Relaxed structures: I4/mmm In(101) on Pm-3m SrTl(111)

3 cells of In(101) on 1 of SrTl(111), with [13-1] along [10-1]; the film is strained by −0.4% and −1.0% in the plane and +1.4% along its normal. The learned potential PET-MAD placed the film on the substrate, for up to three pairs of terminations. DFT then relaxed up to 6 Å on each side of the interface, with the rest of the substrate held and the rest of the film rigid, and the same atoms of each slab alone.

The interface (In15Sr5Tl5), relaxed in r2SCAN+rVV10:
25
Lattice="5.7036 0 0 -2.8518 4.9394 0 0 0 38.4" pbc="T T F"
Sr 2.85 1.654 7.596
Tl 0.002 0.01 8.687
Sr 0 3.296 9.894
Tl 2.852 1.648 11.034
Sr 5.702 0 12.217
Tl 0.009 3.288 13.48
Sr 2.845 1.642 14.479
Tl 5.667 0.004 15.732
Sr -0.012 3.28 17.021
Tl 2.843 1.634 17.783
In -0.865 1.59 20.099
In 1.853 3.368 20.122
In -1.056 4.829 20.086
In 3.819 0.078 22.813
In 1.009 1.713 22.805
In -1.864 3.355 22.856
In 0.034 0.1 25.591
In 2.886 1.747 25.591
In 0.034 3.393 25.591
In 1.948 0.074 28.264
In -0.904 1.72 28.264
In 1.948 3.367 28.264
In 3.862 0.067 30.991
In 1.01 1.713 30.991
In -1.842 3.36 30.991

The strained slab of I4/mmm In(101) alone (In15), relaxed in r2SCAN+rVV10:
15
Lattice="5.7036 0 0 -2.8518 4.9394 0 0 0 24" pbc="T T F"
In 1.922 0.083 6.401
In -0.93 1.729 6.401
In 1.922 3.376 6.401
In 0.928 1.639 9.22
In 3.779 3.285 9.22
In 0.928 4.932 9.22
In 0.03 0.07 11.981
In 2.882 1.717 11.981
In 0.031 3.363 11.981
In 1.944 0.044 14.654
In -0.907 1.69 14.654
In 1.944 3.337 14.654
In 3.858 0.036 17.381
In 1.006 1.683 17.381
In -1.846 3.329 17.381

The interface (In15Sr5Tl5), relaxed in r2SCAN+rVV10:
25
Lattice="5.7036 0 0 -2.8518 4.9394 0 0 0 38.4" pbc="T T F"
Tl 0.01 0.013 7.374
Sr 0.007 3.298 8.177
Tl 2.859 1.649 9.132
Sr 0.001 0.002 10.685
Tl 0.002 3.298 11.837
Sr 2.858 1.652 12.932
Tl 0 0.009 14.128
Sr 0.02 3.303 15.292
Tl 2.894 1.661 16.34
Sr 0.025 0.039 17.6
In 0.055 3.254 19.274
In 2.919 1.472 19.437
In 3 4.262 20.729
In -0.066 3.759 22.481
In 2.505 1.926 22.736
In -0.383 0.742 23.205
In 1.474 0.82 25.642
In -1.378 2.467 25.642
In 1.474 4.113 25.642
In 3.388 0.794 28.315
In 0.536 2.44 28.315
In -2.316 4.087 28.315
In -0.402 0.787 31.042
In 2.449 2.433 31.042
In -0.402 4.08 31.042
